Relaxed structures: Y3Bi on amorphous ZrO2

The learned potential PET-MAD made the oxide and the electrode by melting and quenching. DFT then relaxed the atoms toward forces of 0.1 eV/Å.

A periodic stack of oxide and electrode (Bi9O84Y27Zr42), relaxed in r2SCAN:
162
Lattice="10.5 0 0 0 10.5 0 0 0 25.4981" pbc="T T T"
Zr 0.419 6.628 0.071
O 2.843 7.541 0.176
O 2.624 0.398 0.495
Zr 8.782 9.63 0.471
Zr 9.474 2.667 0.788
O 7.397 7.911 0.782
O 10.294 0.746 0.892
O 0.04 4.485 0.872
O 10.172 8.243 1.137
O 4.914 2.955 1.234
Zr 6.452 1.413 1.251
O 7.649 3.158 1.645
O 4.76 8.852 1.564
O 2.31 2.659 1.695
O 4.389 5.901 1.713
Zr 6.158 4.768 1.91
O 7.456 10.204 1.924
O 1.375 6.4 2.05
Zr 1.391 0.625 2.172
O 2.011 9.157 2.277
Zr 3.351 7.566 2.473
Zr 1.062 4.392 2.609
Zr 6.602 8.3 2.561
O 10.374 2.598 2.82
O 7.088 6.168 2.958
O 5.465 1.233 3.096
Zr 3.91 2.666 3.149
Zr 0.4 8.138 3.137
O 8.675 8.072 3.361
O 10.489 10.139 3.507
O 5.366 4.064 3.671
O 2.596 1.063 3.819
O 10.079 5 3.881
O 4.923 7.683 3.869
O 2.508 3.987 4.051
O 2.112 7.546 4.229
O 8.28 1.255 4.519
O 6.801 9.499 4.494
Zr 9.283 3.021 4.576
Zr 8.566 6.301 4.572
Zr 8.871 9.754 4.706
Zr 6.136 0.962 5.033
O 7.826 4.344 5.065
O 4.299 2.347 5.329
O 10.128 7.85 5.251
Zr 5.97 3.797 5.733
Zr 2.964 0.613 5.759
O 7.204 7.246 5.826
Zr 5.379 8.211 5.754
O 4.706 10.147 5.89
Zr 2.682 3.799 6.143
O 10.376 2.834 6.219
Zr 1.584 7.554 6.198
O 1.519 9.837 6.281
O 1.519 5.478 6.398
O 3.653 7.513 6.622
O 6.558 2.03 6.742
O 4.348 4.714 6.696
O 8.988 9.997 6.716
O 2.314 1.898 7.241
Y 0.149 0.791 7.44
Y 8.566 7.887 7.479
Y 10.359 4.674 7.73
Y 4.225 6.171 8.314
Y 7.104 1.593 8.738
Bi 7.39 4.892 8.879
Bi 0.719 7.728 9.146
Bi 6.079 8.854 9.147
Y 2.563 2.457 9.453
Y 9.631 2.74 10.978
Y 5.31 4.149 11.14
Y 1.708 5.437 11.089
Y 8.515 7.112 11.078
Y 1.121 10.104 11.163
Y 5.342 0.453 11.478
Y 4.308 7.765 11.691
Bi 8.622 10.335 12.085
Y 2.358 2.32 12.956
Bi 6.605 5.928 13.478
Y 9.807 4.946 13.7
Y 6.896 2.456 13.788
Y 3.499 5.562 13.999
Y 0.754 8.215 14.028
Y 10.043 1.417 14.534
Y 7.274 8.927 14.558
Y 3.922 9.848 14.562
Bi 4.169 2.48 15.517
Bi 8.805 3.689 16.377
Bi 2.795 7.384 16.42
Bi 9.636 9.653 16.574
Y 1.533 4.209 16.671
Y 5.812 4.805 16.897
Y 2.035 0.701 17.335
Y 6.839 1.172 17.343
Y 8.588 7.014 17.829
Y 5.442 8.346 17.953
O 6.304 3.086 18.408
O 4.314 4.855 18.492
O 1.595 4.82 18.808
O 5.561 10.32 18.905
O 3.325 1.795 18.959
O 10.443 7.379 19.045
O 0.662 0.852 19.143
Zr 3.099 6.31 19.121
O 2.528 9.455 19.146
O 7.268 8.191 19.297
O 10.055 3.461 19.445
O 7.8 1.216 19.502
Zr 0.406 9.362 19.567
Zr 4.676 3.248 19.709
Zr 8.101 3.234 19.77
O 8.511 5.491 19.784
Zr 1.379 2.659 19.883
Zr 3.814 0.133 20.145
Zr 0.086 5.571 20.08
O 4.781 7.204 20.053
Zr 7.092 10.003 20.43
Zr 6.763 6.416 20.477
O 1.913 6.602 20.726
O 9.126 9.552 20.662
O 6.192 4.31 20.785
O 3.116 3.775 20.946
O 5.121 1.697 20.995
O 2.233 1.02 21.307
O 5.095 9.722 21.525
O 0.932 9.066 21.618
O 0.662 4.181 21.691
O 8.723 3.11 21.754
O 10.017 6.73 21.923
O 7.118 7.936 21.999
O 7.296 0.363 22.341
Zr 4.933 7.735 22.368
Zr 9.429 8.739 22.507
Zr 1.683 7.263 22.623
O 7.631 5.413 22.824
Zr 5.421 1.214 22.922
Zr 2.388 4.012 22.932
Zr 5.756 4.6 22.853
O 3.627 6.001 22.947
Zr 1.677 0.164 22.955
Zr 9.566 4.863 23.056
O 10.106 0.281 23.17
Zr 8.554 1.731 23.22
O 2.973 8.743 23.2
O 4.3 3.047 23.366
O 6.723 2.662 23.495
O 3.609 0.526 23.701
O 1.092 5.578 23.8
O 1.767 2.285 23.858
O 0.437 8.161 24.03
O 8.284 8.9 24.17
O 9.509 3.233 24.322
Zr 7.216 7.013 24.32
O 5.312 8.082 24.43
O 9.145 6.15 24.729
O 3.062 4.363 25.06
Zr 4.152 6.029 25.111
Zr 3.885 9.393 25.196
O 5.289 0.73 25.285
O 8.093 1.164 25.336
Zr 3.384 2.231 25.257
O 6.161 5.341 25.332

A periodic stack of oxide and electrode (Bi9O84Y27Zr42), relaxed in r2SCAN:
162
Lattice="10.5 0 0 0 10.5 0 0 0 25.1093" pbc="T T T"
O 8.278 9.678 0.064
O 3.223 1.409 0.434
Zr 2.271 3.411 0.409
Zr 7.021 5.645 0.467
Zr 9.489 3.186 0.768
Zr 7.304 0.852 0.885
O 0.657 4.56 1.173
O 3.052 6.444 1.466
Zr 1.939 8.397 1.522
O 0.128 7.081 1.628
Zr 9.06 8.578 1.571
O 8.651 4.996 1.708
O 7.868 2.619 1.936
O 0.152 2.097 1.955
O 0.31 9.602 2.111
O 5.901 4.988 2.169
O 5.77 1.149 2.333
O 3.171 3.319 2.324
O 3.525 9.753 2.303
O 8.348 0 2.461
Zr 3.739 1.284 2.618
O 7.804 7.601 2.709
Zr 3.891 5.219 2.865
Zr 0.014 5.507 2.959
Zr 10.406 0.719 3.345
Zr 7.396 4.117 3.337
O 2.18 8.038 3.526
O 1.906 0.924 3.67
O 5.971 9.417 3.824
O 1.829 5.381 3.931
O 4.637 6.854 3.927
Zr 4.062 8.86 4.108
Zr 7.015 0.701 4.151
O 9.283 4.417 4.179
O 6.421 2.781 4.416
O 10.119 6.943 4.374
O 8.892 1.621 4.539
Zr 7.128 7.901 4.607
O 4.191 1.016 4.677
O 7.039 5.709 4.843
O 4.093 4.338 4.873
O 8.253 9.55 4.983
Zr 1.501 7.238 5.239
O 0.896 2.684 5.424
O 0.27 0.003 5.464
Zr 2.194 0.809 5.745
Zr 2.173 4.192 5.828
O 2.899 9.255 5.761
Zr 9.046 5.609 5.895
Zr 5.071 5.893 5.939
O 5.45 7.958 6.04
Zr 5.201 2.497 6.091
O 6.473 0.862 6.166
O 0.541 5.442 6.34
Zr 9.666 2.195 6.361
O 3.038 6.422 6.412
O 8.314 7.422 6.368
Zr 9.501 9.19 6.572
O 3.18 2.528 6.68
O 0.597 8.01 6.845
O 8.588 3.891 6.909
O 5.782 4.315 6.989
O 9.011 0.519 7.514
Y 3.955 8.552 7.622
Y 6.859 0.479 8.27
Y 1.193 6.289 8.366
Y 7.106 3.991 8.729
Y 2.751 2.857 8.846
Y 10.347 0.846 9.312
Bi 9.244 8.325 9.621
Bi 10.325 3.923 9.888
Bi 3.984 5.785 9.871
Y 6.172 7.934 10.501
Y 4.389 0.615 10.748
Y 1.975 8.444 10.727
Bi 7.289 1.818 11.169
Y 9.059 6.077 11.837
Bi 1.528 0.954 11.965
Y 1.912 4.884 12.146
Y 9.104 9.875 12.322
Y 5.701 4.661 12.553
Y 9.609 2.775 13.024
Bi 0.61 7.719 13.543
Bi 6.817 8.049 13.454
Y 3.73 9.207 13.537
Y 3.458 2.304 14.009
Y 6.648 0.927 14.291
Bi 7.954 4.705 14.919
Bi 3.52 5.296 14.939
Y 0.77 0.454 15.07
Y 0.575 4.442 15.924
Y 8.809 8.594 16.059
Y 5.346 7.424 16.186
Y 1.871 7.809 16.34
Y 4.259 0.153 16.598
Y 5.565 3.664 16.78
Y 8.729 2.3 17.176
O 5.023 9.041 17.843
O 1.518 4.171 17.873
Y 8.191 5.846 18.058
Zr 3.181 5.481 18.29
O 8.733 8.189 18.308
O 7.254 3.673 18.395
O 1.76 7.022 18.485
Y 1.136 0.903 18.61
O 4.331 3.691 18.593
Zr 6.798 8.665 18.853
O 9.934 2.399 19.051
Zr 3.415 8.399 19.103
Zr 0.149 8.137 19.174
Zr 0.256 4.18 19.413
O 10.221 10.17 19.572
O 9.818 6.102 19.751
O 4.164 6.593 19.912
O 7.34 10.364 19.885
O 7.069 6.954 20.113
O 5.334 1.644 20.21
O 2.331 4.715 20.243
Zr 3.739 2.99 20.34
Zr 6.903 3.111 20.29
O 2.151 1.729 20.442
O 5.131 8.984 20.415
O 1.794 8.656 20.512
Zr 8.955 10.455 21.1
O 5.406 3.97 21.285
O 8.259 4.404 21.377
Zr 5.839 0.095 21.536
Zr 8.706 6.482 21.53
Zr 5.309 7.128 21.495
O 9.676 8.484 21.482
O 7.739 1.827 21.612
O 0.379 3.689 21.731
O 10.154 1.167 22.221
Zr 1.883 5.217 22.184
Zr 1.551 1.767 22.484
O 2.992 3.341 22.472
O 0.114 6.361 22.511
Zr 1.16 8.536 22.487
O 7.478 9.831 22.495
O 2.632 7.189 22.648
O 7.103 7.019 22.672
Zr 9.129 3.007 22.762
O 4.527 5.693 22.869
O 5.075 8.925 22.911
O 4.912 1.392 22.994
O 2.195 10.374 22.986
Zr 5.016 3.643 23.346
Zr 6.892 8.6 24.085
O 9.374 4.517 24.167
O 0.847 2.566 24.277
O 6.688 4.191 24.261
O 1.903 5.273 24.257
Zr 3.945 10.411 24.324
Zr 3.652 6.604 24.549
O 0.654 8.158 24.491
O 8.475 1.962 24.56
Zr 0.007 6.209 24.746
O 4.059 4.261 25.013
O 3.266 8.623 25.015
O 5.678 7.083 25.09
O 8.419 7.134 25.077
O 5.835 10.232 25.064

A periodic stack of oxide and electrode (Bi9O84Y27Zr42), relaxed in r2SCAN:
162
Lattice="10.5 0 0 0 10.5 0 0 0 24.9388" pbc="T T T"
Zr 4.221 4.205 0.041
Zr 7.784 9.58 0.081
O 5.951 5.418 0.229
Zr 7.722 2.274 0.29
O 9.556 3.504 0.371
O 2.019 8.149 0.432
O 8.912 0.742 0.831
O 1.083 1.102 0.861
O 3.075 5.639 0.973
O 9.774 8.903 1.037
O 6.322 0.513 1.061
O 3.62 0.007 1.325
O 8.335 5.934 1.431
O 1.46 3.485 1.714
Zr 6.258 6.823 1.767
O 4.822 8.272 1.788
O 7.371 8.682 1.881
O 0.377 5.915 1.953
Zr 2.766 1.854 2.098
O 7.464 3.246 2.058
O 4.271 3.454 2.104
Zr 2.554 8.852 2.27
Zr 10.314 0.112 2.352
Zr 9.6 4.194 2.464
Zr 9.297 7.45 2.537
Zr 5.633 9.854 2.797
Zr 2.256 5.125 2.867
O 1.837 0.276 3.163
O 10.016 2.241 3.265
Zr 5.906 2.749 3.307
O 2.636 7.044 3.274
O 0.568 8.639 3.252
O 4.458 1.167 3.425
O 5.714 6.027 3.467
O 6.892 1.023 3.781
O 8.54 5.191 3.913
O 3.926 9.189 4.019
O 9.315 10.169 4.093
O 0.559 4.522 4.156
O 2.5 2.533 4.299
O 6.639 8.912 4.398
O 3.276 5.151 4.826
Zr 7.016 6.779 4.794
O 9.121 7.49 4.784
Zr 3.022 0.348 4.877
Zr 0.483 2.533 5.031
O 5.85 3.524 5.11
Zr 3.431 7.274 5.183
Zr 0.165 8.937 5.284
Zr 7.684 10.404 5.251
Zr 9.859 5.607 5.544
O 0.981 0.612 5.68
O 0.979 6.935 5.794
O 5.268 7.297 6.008
O 2.311 9.063 6.028
Zr 3.603 3.608 6.09
O 9.464 3.46 6.214
O 7.873 5.669 6.51
O 3.631 1.314 6.595
O 9.198 9.706 6.563
O 7.216 1.355 6.743
O 1.676 3.293 6.676
Zr 7.23 3.584 6.777
O 5.167 3.398 7.539
Y 1.811 0.282 7.766
Y 1.609 6.837 7.887
Y 5.245 1.156 8.093
Y 5.226 7.977 8.103
Y 8.462 0.144 8.335
Y 0.304 3.581 8.301
Y 8.465 6.23 8.729
Y 5.053 4.566 9.399
Bi 0.114 8.69 9.84
Bi 7.899 3.033 9.855
Bi 2.798 2.413 10.42
Y 3.046 9.67 10.717
Y 10.258 1.103 10.939
Y 1.508 5.377 11.143
Y 7.274 8.876 11.197
Bi 4.598 7.047 11.329
Y 5.801 1.49 11.706
Bi 9.168 6.255 12.038
Y 4.219 4.444 13.051
Y 8.451 3.416 13.168
Y 0.163 8.847 13.3
Y 1.692 1.895 13.552
Y 4.137 9.116 13.887
Y 6.899 6.784 14.005
Y 7.531 10.374 14.525
Y 0.868 5.529 14.595
Bi 4.756 1.674 14.723
Bi 3.946 6.413 15.378
Bi 10.434 0.473 15.762
Bi 8.702 4.794 16.044
Y 5.663 4.098 16.484
Y 9.124 7.931 16.557
Y 1.962 8.428 16.872
Y 2.645 1.892 17.304
Y 5.957 7.715 17.491
O 1.496 6.393 17.757
O 3.655 3.806 18.011
O 2.243 10.277 18.209
O 6.688 3.131 18.309
O 3.871 7.863 18.385
O 10.385 8.545 18.415
O 4.57 1.293 18.516
Y 7.022 0.918 18.626
Zr 3.315 5.86 18.585
O 0.859 2.157 18.737
Zr 0.186 0.089 18.781
Zr 7.61 5.093 18.947
Zr 4.062 9.848 18.99
Zr 0.294 6.585 19.437
O 6.102 9.46 19.405
Zr 4.947 3.238 19.55
O 9.525 4.847 19.666
Zr 8.161 8.464 19.67
O 8.845 0.056 19.799
O 6.779 6.8 19.9
Zr 0.207 3.299 20.249
O 1.56 4.967 20.215
O 1.927 7.636 20.325
O 4.151 5.302 20.398
O 6.327 1.415 20.723
O 6.462 4.159 20.794
O 9.617 7.552 20.841
O 0.841 0.314 20.858
O 3.62 10.051 20.949
O 3.562 2.678 20.975
O 9.209 2.402 21.189
Zr 5.822 6.112 21.593
O 7.726 9.234 21.706
O 4.888 7.952 21.805
Zr 5.786 9.931 21.832
Zr 9.213 0.583 21.934
Zr 2.803 4.487 21.89
Zr 2.371 1.092 21.967
O 1.322 3.022 21.991
Zr 2.7 8.262 21.985
Zr 6.253 2.696 22.423
O 7.592 6.194 22.481
O 4.729 1.139 22.661
Zr 9.259 7.701 22.82
O 4.754 4.372 22.866
O 2.839 6.416 22.856
O 0.883 8.059 23.089
O 7.625 1.127 23.227
O 0.486 1.136 23.323
O 2.663 10.069 23.368
O 9.432 9.632 23.543
O 7.651 3.663 23.579
O 10.019 6.026 23.88
O 5.869 9.614 23.853
O 2.092 4.376 23.968
Zr 8.043 5.449 24.407
O 7.869 7.646 24.401
Zr 1.505 6.395 24.524
O 5.681 2.532 24.62
Zr 0.902 2.76 24.614
Zr 0.845 9.777 24.593
Zr 4.693 0.634 24.652
O 3.144 2.261 24.849

A periodic stack of oxide and electrode (Bi9O84Y27Zr42), relaxed in r2SCAN:
162
Lattice="10.5 0 0 0 10.5 0 0 0 25.2441" pbc="T T T"
Zr 6.854 8.801 0.05
Zr 7.417 5.347 0.089
O 5.705 4.031 0.193
O 2.023 5.86 0.216
O 7.642 0.186 0.316
O 8.329 3.167 0.264
Zr 6.568 2.068 0.424
Zr 4.104 5.702 0.474
O 10.165 1.47 1.038
O 8.173 7.36 1.094
O 3.7 7.724 1.104
O 0.268 3.94 1.205
O 10.079 9.297 1.385
O 2.328 10.283 1.464
O 5.055 1.569 1.805
O 0.16 6.834 1.909
O 5.94 9.082 1.949
O 3.283 4.363 1.98
O 7.99 4.816 2.092
Zr 1.372 5.258 2.12
O 5.451 6.142 2.112
Zr 9.161 3.073 2.349
O 7.464 1.944 2.389
Zr 0.688 0.271 2.459
Zr 4.607 7.818 2.978
Zr 9.226 7.972 2.978
Zr 6.492 0.227 3.114
Zr 3.887 2.673 3.068
O 2.124 1.677 3.402
O 8.262 9.699 3.387
Zr 6.703 5.341 3.513
O 10 1.639 3.675
O 0.093 4.263 3.691
O 2.693 7.34 3.658
O 5.349 3.895 4.025
O 7.722 7.006 4.072
O 0.32 9.447 4.082
O 4.942 1.401 4.436
O 5.322 9.295 4.405
O 7.956 4.029 4.69
O 5.227 6.55 4.747
O 10.3 6.939 4.676
O 2.815 3.787 4.823
O 7.443 1.005 4.871
Zr 0.966 2.769 4.851
Zr 1.531 7.971 5.151
Zr 9.217 0.128 5.262
Zr 6.517 2.673 5.445
Zr 9.379 5.345 5.58
Zr 4.047 5.138 5.752
Zr 4.461 10.493 5.893
Zr 6.657 7.732 5.959
O 0.16 1.37 6.121
O 2.803 9.344 6.068
O 8.012 9.216 6.164
O 0.335 4.027 6.391
O 2.467 6.477 6.353
O 5.444 3.991 6.614
O 7.833 6.234 6.618
O 5.644 1.275 7.04
O 5.379 9.083 7.031
Y 9.892 2.369 7.916
Y 3.537 7.991 7.868
Y 7.131 10.297 7.935
Y 1.308 5.324 7.969
Y 5.585 3.089 8.518
Bi 0.084 8.557 8.493
Y 8.209 6.008 8.744
Bi 2.51 2.297 8.89
Y 4.412 5.765 10.397
Bi 8.013 1.455 10.571
Bi 4.519 9 10.647
Y 8.156 8.82 11.041
Y 1.487 7.334 11.101
Y 4.468 1.572 11.438
Y 1.384 3.834 11.405
Y 0.974 0.261 11.47
Y 6.914 4.067 11.904
Bi 9.261 6.079 12.035
Y 3.626 9.127 13.584
Y 7.389 0.706 13.787
Y 3.703 5.318 13.752
Y 10.019 8.642 14.022
Y 2.905 1.929 14.206
Y 6.857 7.194 14.193
Bi 10.418 1.448 14.539
Y 10.28 4.737 14.598
Bi 6.796 4.021 15.081
Bi 1.734 6.979 15.722
Bi 7.467 9.457 16.474
Y 5.178 1.548 16.858
Y 1.641 10.179 16.938
Y 4.402 8.349 17.017
Y 8.793 2.639 17.109
Y 1.738 3.131 17.155
Y 4.63 5.082 17.17
Y 8.718 6.303 17.378
O 7.117 2.28 18.43
O 2.599 8.802 18.491
O 0.101 9.849 18.519
O 2.229 1.191 18.593
O 10.456 2.573 18.577
O 4.427 6.803 18.657
O 7.048 6.045 18.794
O 4.924 1.135 19.034
O 10.26 6.501 18.999
O 2.149 4.336 19.084
O 4.887 4.184 19.208
Zr 6.89 0.308 19.332
Zr 7.003 4.103 19.487
Zr 0.808 8.19 19.519
Zr 10.485 4.496 19.554
Zr 0.386 0.924 19.83
Zr 3.492 2.624 19.801
Zr 6.06 7.584 19.812
Zr 3.715 10.056 19.77
O 7.582 8.918 19.981
Zr 3.46 5.64 20.227
O 8.877 1.09 20.327
O 8.676 4.293 20.68
O 1.75 9.936 20.718
O 1.436 2.241 20.981
O 2.104 7.226 20.98
O 5.309 6.166 21.186
O 3.864 1.129 21.305
O 6.381 3.118 21.281
O 10.19 8.767 21.277
O 4.635 8.857 21.346
O 6.66 0.352 21.429
O 0.538 5.057 21.509
O 3.544 3.889 21.587
O 8.036 7.023 21.898
Zr 8.042 2.007 22.009
Zr 8.248 9.063 21.952
Zr 9.144 5.462 22.424
Zr 1.547 8.691 22.424
Zr 5.069 0.201 22.809
Zr 2.33 1.915 22.793
Zr 2.061 5.604 22.92
Zr 5.033 7.275 22.851
O 8.865 0.345 22.98
O 9.305 3.278 22.958
Zr 5.345 3.715 22.962
O 0.408 6.936 23.233
O 6.441 8.922 23.191
O 7.097 4.863 23.335
O 2.849 10.306 23.253
O 3.093 7.682 23.517
O 6.57 1.883 23.581
O 4.151 2.153 23.677
O 1.619 3.686 23.726
O 4.163 5.348 23.672
O 0.657 1.303 23.924
O 8.803 8.61 24.229
O 0.912 9.079 24.483
Zr 10.394 3.073 24.623
O 9.337 5.538 24.58
O 5.913 6.88 24.821
O 4.932 9.956 24.806
Zr 9.724 10.463 24.806
Zr 10.21 7.394 25.175
Zr 3.043 9.305 25.169

A periodic stack of oxide and electrode (Bi9O84Y27Zr42), relaxed in r2SCAN:
162
Lattice="10.5 0 0 0 10.5 0 0 0 24.6151" pbc="T T T"
Zr 4.533 5.079 0.067
Zr 2.097 7.509 0.119
Zr 4.706 0.223 0.187
Zr 9.552 10.414 0.378
Zr 1.923 2.241 0.488
Zr 7.26 2.547 0.624
Zr 9.604 5.307 0.735
O 0.779 9.037 0.838
O 3.115 3.764 1.04
O 3.387 8.93 0.956
O 5.942 6.521 1.186
O 5.987 9.218 1.189
O 0.575 3.665 1.284
O 0.795 6.292 1.284
O 3.356 6.342 1.449
O 3.109 0.928 1.583
O 0.487 1.082 1.577
O 5.787 3.937 1.564
O 5.792 1.292 1.73
O 8.384 1.223 1.781
O 8.489 3.906 1.813
O 8.797 9.257 1.999
O 8.783 6.432 2.248
Zr 4.689 7.885 2.349
Zr 1.841 9.999 2.271
Zr 2.017 4.902 2.45
Zr 7.081 10.214 2.716
Zr 6.97 5.564 2.779
Zr 9.981 2.479 2.868
Zr 5.238 2.646 3.274
O 2.968 8.85 3.537
Zr 9.129 7.935 3.564
O 0.277 4.242 3.692
O 5.396 9.327 3.74
O 3.531 3.908 3.78
O 5.131 6.391 3.789
O 0.436 9.445 3.931
O 1.269 1.793 4.069
O 6.633 3.944 4.111
O 2.207 6.192 4.097
O 6.575 1.221 4.157
O 3.976 1.279 4.194
O 9.184 1.457 4.417
O 7.779 6.433 4.594
O 7.954 9.308 4.581
Zr 6.299 7.811 5.002
O 10.402 7.196 5.099
Zr 1.797 8.048 5.084
Zr 4.17 10.057 5.327
Zr 0.323 0.634 5.416
Zr 2.936 2.52 5.507
Zr 0.381 5.256 5.465
Zr 3.841 5.565 5.46
O 4.042 7.905 5.726
Zr 7.522 0.554 5.803
O 2.075 9.899 6.005
O 4.703 3.699 6.126
O 2.1 4.316 6.117
Zr 6.996 4.453 6.11
O 9.01 4.703 6.258
O 5.984 9.632 6.336
O 5.789 6.155 6.36
O 9.29 0.59 6.816
O 3.999 1.031 6.812
O 1.324 1.81 6.832
O 7.07 2.324 6.818
Y 5.406 7.801 8.021
Y 5.03 2.531 8.1
Bi 2.083 7.013 8.13
Y 2.466 0.124 8.194
Y 9.481 5.897 8.219
Y 1.54 3.627 8.27
Y 8.684 2.015 8.447
Bi 8.329 8.662 8.854
Bi 6.82 4.775 9.25
Bi 0.408 1.009 10.35
Bi 4.976 0.314 10.396
Y 3.922 5.554 10.519
Y 0.4 7.838 10.787
Y 9.956 4.075 11.044
Y 7.996 10.198 11.43
Y 2.983 2.562 11.577
Y 7.486 6.668 11.562
Y 6.611 2.877 11.739
Y 4.045 8.603 12.415
Y 0.959 0.214 13.199
Y 2.04 6.008 13.449
Bi 8.203 1.264 14.108
Y 4.622 1.078 14.223
Y 9.261 4.432 14.233
Y 5.277 4.696 14.165
Y 9.765 8.018 14.2
Bi 6.495 7.741 14.411
Bi 1.67 2.946 14.729
Bi 2.247 8.881 15.354
Y 10.352 0.942 16.723
Y 7.236 2.78 16.717
Y 1.079 5.821 16.679
Y 6.733 9.93 16.686
Y 8.043 6.325 16.948
Y 3.799 3.194 17.037
Y 4.504 6.937 17.016
O 8.265 0.78 17.448
O 1.394 0.469 18.214
O 10 6.263 18.246
O 2.537 7.078 18.196
O 4.697 9.105 18.207
O 7.942 4.383 18.272
O 1.397 4.236 18.501
O 4.233 4.822 18.461
O 6.334 6.537 18.509
Zr 2.552 9.283 18.52
O 9.953 2.264 18.64
O 3.426 2.056 18.877
O 6.414 2.409 19.063
Zr 9.786 4.312 19.132
Zr 6.132 4.613 19.191
Zr 5.011 0.614 19.418
Zr 1.474 2.224 19.378
Zr 6.349 8.48 19.394
Zr 7.998 1.04 19.507
Zr 2.805 5.639 19.682
O 8.396 8.453 19.797
O 0.958 8.803 19.758
Zr 10.056 7.389 19.994
O 4.198 6.693 20.6
O 3.264 9.616 20.569
O 8.998 5.642 20.667
O 6.784 10.264 20.722
O 1.132 6.154 20.762
O 0.1 3.396 20.873
O 9.564 0.284 20.968
O 2.639 3.969 21.003
O 1.623 1.218 21.183
O 4.86 1.726 21.248
O 6.465 4.604 21.213
O 8.118 2.313 21.368
Zr 1.238 9.658 21.642
Zr 8.277 9.298 21.82
Zr 4.287 8.208 21.918
O 10.085 8.283 21.917
Zr 3.223 2.371 22.138
O 7.112 7.517 22.134
Zr 6.352 2.762 22.207
Zr 10.01 1.88 22.258
Zr 1.114 4.846 22.313
Zr 7.944 5.584 22.408
O 2.374 8.451 22.85
O 1.331 2.924 23.222
O 4.459 3.664 23.184
O 0.296 0.173 23.285
O 9.833 4.911 23.271
O 5.254 9.369 23.314
O 4.902 6.765 23.513
O 2.322 5.748 23.617
O 3.191 1.106 23.722
O 7.185 4.022 23.69
O 6.128 1.495 23.847
O 8.106 9.44 23.867
O 8.982 1.831 24.035
O 8.187 6.513 24.281
Zr 6.604 7.863 24.259
